Relaxed structures from a DFT study of the reaction Zn(CH3)2(g) → ZnCH3* + CH3* (dissociative adsorption; ZnCH3 goes to the P atom and CH3 to the Ga atom) at the two atoms of one dimer (bare Ga and bare P) on clean GaP(001)-2×4 with mixed dimers

They can include metastable forms and reference structures, such as a clean host or a free molecule. Learned potentials proposed many of the starting structures, and made any amorphous part.

A slab (C2Ga50H30P50Zn), relaxed in r2SCAN+rVV10 with the first 56 atoms held:
133
Lattice="15.3776 0 0 0 15.3776 0 0 0 27.5" pbc="T T F"
H 0.835 0 6
H 3.01 0 6
H 6.854 0 6
H 8.524 0 6
H 10.698 0 6
H 14.543 0 6
H 3.01 3.844 6
H 4.679 3.844 6
H 6.854 3.844 6
H 10.698 3.844 6
H 12.368 3.844 6
H 14.543 3.844 6
H 0.835 7.689 6
H 3.01 7.689 6
H 6.854 7.689 6
H 8.524 7.689 6
H 10.698 7.689 6
H 14.543 7.689 6
H 3.01 11.533 6
H 4.679 11.533 6
H 6.854 11.533 6
H 10.698 11.533 6
H 12.368 11.533 6
H 14.543 11.533 6
P 1.922 0 6.929
P 5.767 0 6.929
P 9.611 0 6.929
P 13.455 0 6.929
P 1.922 3.844 6.929
P 5.767 3.844 6.929
P 9.611 3.844 6.929
P 13.455 3.844 6.929
P 1.922 7.689 6.929
P 5.767 7.689 6.929
P 9.611 7.689 6.929
P 13.455 7.689 6.929
P 1.922 11.533 6.929
P 5.767 11.533 6.929
P 9.611 11.533 6.929
P 13.455 11.533 6.929
Ga 1.922 1.922 8.288
Ga 5.767 1.922 8.288
Ga 9.611 1.922 8.288
Ga 13.455 1.922 8.288
Ga 1.922 5.767 8.288
Ga 5.767 5.767 8.288
Ga 9.611 5.767 8.288
Ga 13.455 5.767 8.288
Ga 1.922 9.611 8.288
Ga 5.767 9.611 8.288
Ga 9.611 9.611 8.288
Ga 13.455 9.611 8.288
Ga 1.922 13.455 8.288
Ga 5.767 13.455 8.288
Ga 9.611 13.455 8.288
Ga 13.455 13.455 8.288
P 3.849 1.913 9.616
P 11.562 1.911 9.615
P 7.705 1.98 9.625
P 7.705 5.722 9.603
P 3.852 5.767 9.63
P 11.56 5.771 9.63
P 3.849 9.597 9.618
P 11.561 9.595 9.617
P 7.705 9.664 9.624
P 7.704 13.414 9.598
P 3.849 13.463 9.625
P 11.562 13.467 9.625
P 0.021 1.956 9.731
P 0.021 5.736 9.742
P 0.021 9.645 9.73
P 0.021 13.426 9.74
Ga 3.9 0.008 10.948
Ga 7.735 7.681 10.883
Ga 7.734 15.373 10.882
Ga 11.661 0.01 10.953
Ga 3.915 3.827 10.998
Ga 11.526 3.828 10.992
Ga 7.765 3.869 11.032
Ga 3.907 7.689 10.951
Ga 11.653 7.69 10.956
Ga 3.909 11.522 10.984
Ga 11.531 11.523 10.979
Ga 7.765 11.558 11.018
Ga 0.043 0.009 11.124
Ga 0.042 7.697 11.12
Ga 0.081 3.839 11.198
Ga 0.081 11.529 11.193
P 5.839 7.643 12.228
P 9.673 7.646 12.188
P 5.831 15.338 12.214
P 9.68 15.343 12.173
P 5.859 3.864 12.381
P 9.628 3.867 12.415
P 5.854 11.571 12.354
P 9.632 11.573 12.39
P 2.058 0.036 12.508
P 13.396 3.81 12.528
P 2.059 7.723 12.508
P 13.397 11.508 12.522
P 13.456 0.036 12.554
P 2.088 3.811 12.579
P 13.455 7.721 12.555
P 2.086 11.51 12.573
Ga 3.11 5.793 13.404
Ga 12.389 5.781 13.402
Ga 3.124 13.49 13.404
Ga 12.376 13.479 13.401
Ga 3.261 1.888 13.549
Ga 12.237 1.899 13.55
Ga 3.24 9.589 13.526
Ga 12.259 9.599 13.525
Ga 5.951 1.835 13.629
Ga 9.543 1.82 13.623
Ga 9.597 9.538 13.591
Ga 5.902 9.554 13.595
Ga 5.618 5.811 13.801
Ga 9.88 5.834 13.793
Ga 5.638 13.515 13.778
Ga 9.863 13.54 13.769
Ga 7.747 6.756 14.735
Ga 7.749 14.415 14.777
P 7.75 1.406 15.141
P 7.75 9.12 15.054
H 8.618 12.348 16.408
H 6.845 12.37 16.538
C 7.773 12.139 17.071
Zn 7.788 10.235 17.513
H 7.845 12.784 17.95
H 8.681 7.998 18.302
H 6.92 8.007 18.351
C 7.81 8.606 18.567
H 7.841 8.785 19.644

A slab (C2Ga50H30P50Zn), relaxed in r2SCAN+rVV10 with the first 56 atoms held:
133
Lattice="15.3776 0 0 0 15.3776 0 0 0 27.5" pbc="T T F"
H 0.835 0 6
H 3.01 0 6
H 6.854 0 6
H 8.524 0 6
H 10.698 0 6
H 14.543 0 6
H 3.01 3.844 6
H 4.679 3.844 6
H 6.854 3.844 6
H 10.698 3.844 6
H 12.368 3.844 6
H 14.543 3.844 6
H 0.835 7.689 6
H 3.01 7.689 6
H 6.854 7.689 6
H 8.524 7.689 6
H 10.698 7.689 6
H 14.543 7.689 6
H 3.01 11.533 6
H 4.679 11.533 6
H 6.854 11.533 6
H 10.698 11.533 6
H 12.368 11.533 6
H 14.543 11.533 6
P 1.922 0 6.929
P 5.767 0 6.929
P 9.611 0 6.929
P 13.455 0 6.929
P 1.922 3.844 6.929
P 5.767 3.844 6.929
P 9.611 3.844 6.929
P 13.455 3.844 6.929
P 1.922 7.689 6.929
P 5.767 7.689 6.929
P 9.611 7.689 6.929
P 13.455 7.689 6.929
P 1.922 11.533 6.929
P 5.767 11.533 6.929
P 9.611 11.533 6.929
P 13.455 11.533 6.929
Ga 1.922 1.922 8.288
Ga 5.767 1.922 8.288
Ga 9.611 1.922 8.288
Ga 13.455 1.922 8.288
Ga 1.922 5.767 8.288
Ga 5.767 5.767 8.288
Ga 9.611 5.767 8.288
Ga 13.455 5.767 8.288
Ga 1.922 9.611 8.288
Ga 5.767 9.611 8.288
Ga 9.611 9.611 8.288
Ga 13.455 9.611 8.288
Ga 1.922 13.455 8.288
Ga 5.767 13.455 8.288
Ga 9.611 13.455 8.288
Ga 13.455 13.455 8.288
P 3.849 1.913 9.616
P 11.562 1.91 9.615
P 7.705 1.978 9.625
P 7.704 5.721 9.602
P 3.852 5.769 9.629
P 11.561 5.771 9.629
P 3.85 9.598 9.618
P 11.561 9.595 9.617
P 7.705 9.665 9.624
P 7.704 13.414 9.599
P 3.85 13.464 9.625
P 11.562 13.466 9.626
P 0.021 1.956 9.731
P 0.021 5.736 9.741
P 0.021 9.645 9.73
P 0.021 13.425 9.74
Ga 3.901 0.008 10.949
Ga 7.732 7.681 10.882
Ga 7.735 15.372 10.884
Ga 11.659 0.009 10.953
Ga 3.915 3.828 10.996
Ga 11.528 3.828 10.989
Ga 7.766 3.868 11.031
Ga 3.909 7.69 10.95
Ga 11.656 7.691 10.954
Ga 3.909 11.524 10.987
Ga 11.529 11.522 10.981
Ga 7.762 11.559 11.021
Ga 0.042 0.008 11.125
Ga 0.042 7.698 11.121
Ga 0.083 3.839 11.197
Ga 0.079 11.529 11.195
P 5.839 7.647 12.23
P 9.674 7.638 12.182
P 5.832 15.337 12.218
P 9.682 15.337 12.176
P 5.859 3.867 12.377
P 9.631 3.866 12.411
P 5.853 11.571 12.36
P 9.628 11.568 12.392
P 2.059 0.037 12.507
P 13.398 3.81 12.527
P 2.06 7.723 12.507
P 13.395 11.508 12.524
P 13.455 0.034 12.554
P 2.089 3.813 12.578
P 13.456 7.724 12.555
P 2.085 11.511 12.574
Ga 3.113 5.795 13.404
Ga 12.395 5.782 13.401
Ga 3.122 13.492 13.405
Ga 12.375 13.478 13.405
Ga 3.261 1.89 13.547
Ga 12.239 1.899 13.546
Ga 3.239 9.59 13.523
Ga 12.25 9.599 13.527
Ga 5.951 1.84 13.624
Ga 9.549 1.821 13.617
Ga 9.589 9.525 13.584
Ga 5.896 9.555 13.607
Ga 5.622 5.814 13.799
Ga 9.891 5.83 13.791
Ga 5.634 13.515 13.788
Ga 9.861 13.53 13.779
Ga 7.76 6.751 14.727
Ga 7.75 14.435 14.765
P 7.753 1.42 15.134
P 7.746 9.113 15.069
H 7.474 12.272 16.202
H 10.754 8.599 16.573
Zn 9.052 10.46 17.02
C 8.126 12.176 17.076
H 8.841 13.005 17.095
C 10.32 9.055 17.468
H 9.808 8.259 18.018
H 7.498 12.255 17.968
H 11.139 9.417 18.093

A slab (C2Ga50H30P50Zn), relaxed in r2SCAN+rVV10 with the first 56 atoms held:
133
Lattice="15.3776 0 0 0 15.3776 0 0 0 27.5" pbc="T T F"
H 0.835 0 6
H 3.01 0 6
H 6.854 0 6
H 8.524 0 6
H 10.698 0 6
H 14.543 0 6
H 3.01 3.844 6
H 4.679 3.844 6
H 6.854 3.844 6
H 10.698 3.844 6
H 12.368 3.844 6
H 14.543 3.844 6
H 0.835 7.689 6
H 3.01 7.689 6
H 6.854 7.689 6
H 8.524 7.689 6
H 10.698 7.689 6
H 14.543 7.689 6
H 3.01 11.533 6
H 4.679 11.533 6
H 6.854 11.533 6
H 10.698 11.533 6
H 12.368 11.533 6
H 14.543 11.533 6
P 1.922 0 6.929
P 5.767 0 6.929
P 9.611 0 6.929
P 13.455 0 6.929
P 1.922 3.844 6.929
P 5.767 3.844 6.929
P 9.611 3.844 6.929
P 13.455 3.844 6.929
P 1.922 7.689 6.929
P 5.767 7.689 6.929
P 9.611 7.689 6.929
P 13.455 7.689 6.929
P 1.922 11.533 6.929
P 5.767 11.533 6.929
P 9.611 11.533 6.929
P 13.455 11.533 6.929
Ga 1.922 1.922 8.288
Ga 5.767 1.922 8.288
Ga 9.611 1.922 8.288
Ga 13.455 1.922 8.288
Ga 1.922 5.767 8.288
Ga 5.767 5.767 8.288
Ga 9.611 5.767 8.288
Ga 13.455 5.767 8.288
Ga 1.922 9.611 8.288
Ga 5.767 9.611 8.288
Ga 9.611 9.611 8.288
Ga 13.455 9.611 8.288
Ga 1.922 13.455 8.288
Ga 5.767 13.455 8.288
Ga 9.611 13.455 8.288
Ga 13.455 13.455 8.288
P 3.848 1.911 9.615
P 11.562 1.907 9.616
P 7.706 1.98 9.623
P 7.704 5.722 9.599
P 3.85 5.77 9.627
P 11.561 5.772 9.627
P 3.85 9.6 9.619
P 11.561 9.598 9.619
P 7.705 9.668 9.626
P 7.704 13.412 9.601
P 3.85 13.461 9.626
P 11.561 13.464 9.626
P 0.021 1.955 9.73
P 0.021 5.735 9.74
P 0.021 9.646 9.731
P 0.021 13.424 9.741
Ga 3.9 0.005 10.947
Ga 3.906 7.691 10.949
Ga 7.734 7.681 10.879
Ga 7.735 15.374 10.88
Ga 11.657 0.005 10.955
Ga 3.911 3.83 10.991
Ga 11.528 3.829 10.986
Ga 7.764 3.87 11.027
Ga 11.656 7.691 10.953
Ga 3.912 11.523 10.993
Ga 11.529 11.524 10.987
Ga 7.765 11.56 11.03
Ga 0.041 0.008 11.124
Ga 0.043 7.696 11.118
Ga 0.081 3.839 11.195
Ga 0.08 11.529 11.2
P 5.839 7.642 12.223
P 9.675 7.641 12.179
P 5.833 15.339 12.213
P 9.676 15.338 12.178
P 5.855 3.871 12.37
P 9.63 3.872 12.405
P 5.855 11.569 12.371
P 9.632 11.571 12.406
P 2.058 0.036 12.507
P 13.397 3.809 12.524
P 2.057 7.725 12.506
P 13.395 11.507 12.529
P 13.455 0.033 12.555
P 2.086 3.812 12.575
P 13.458 7.721 12.552
P 2.088 11.51 12.579
Ga 3.106 5.796 13.398
Ga 12.394 5.782 13.396
Ga 3.119 13.492 13.408
Ga 12.378 13.478 13.411
Ga 3.258 1.891 13.541
Ga 12.239 1.899 13.543
Ga 3.247 9.586 13.532
Ga 12.252 9.592 13.529
Ga 5.943 1.847 13.613
Ga 9.551 1.83 13.609
Ga 5.91 9.541 13.604
Ga 9.592 9.522 13.593
Ga 5.612 5.813 13.793
Ga 9.888 5.835 13.784
Ga 5.626 13.518 13.794
Ga 9.87 13.535 13.795
Ga 7.748 6.747 14.722
Ga 7.742 14.463 14.734
P 7.749 1.434 15.117
P 7.755 9.115 15.069
H 10.334 11.372 15.844
H 5.421 11.494 15.952
Zn 7.888 11.384 16.624
C 9.819 11.527 16.799
C 5.98 11.656 16.879
H 10.133 12.5 17.187
H 5.733 12.656 17.245
H 10.18 10.756 17.487
H 5.61 10.929 17.61
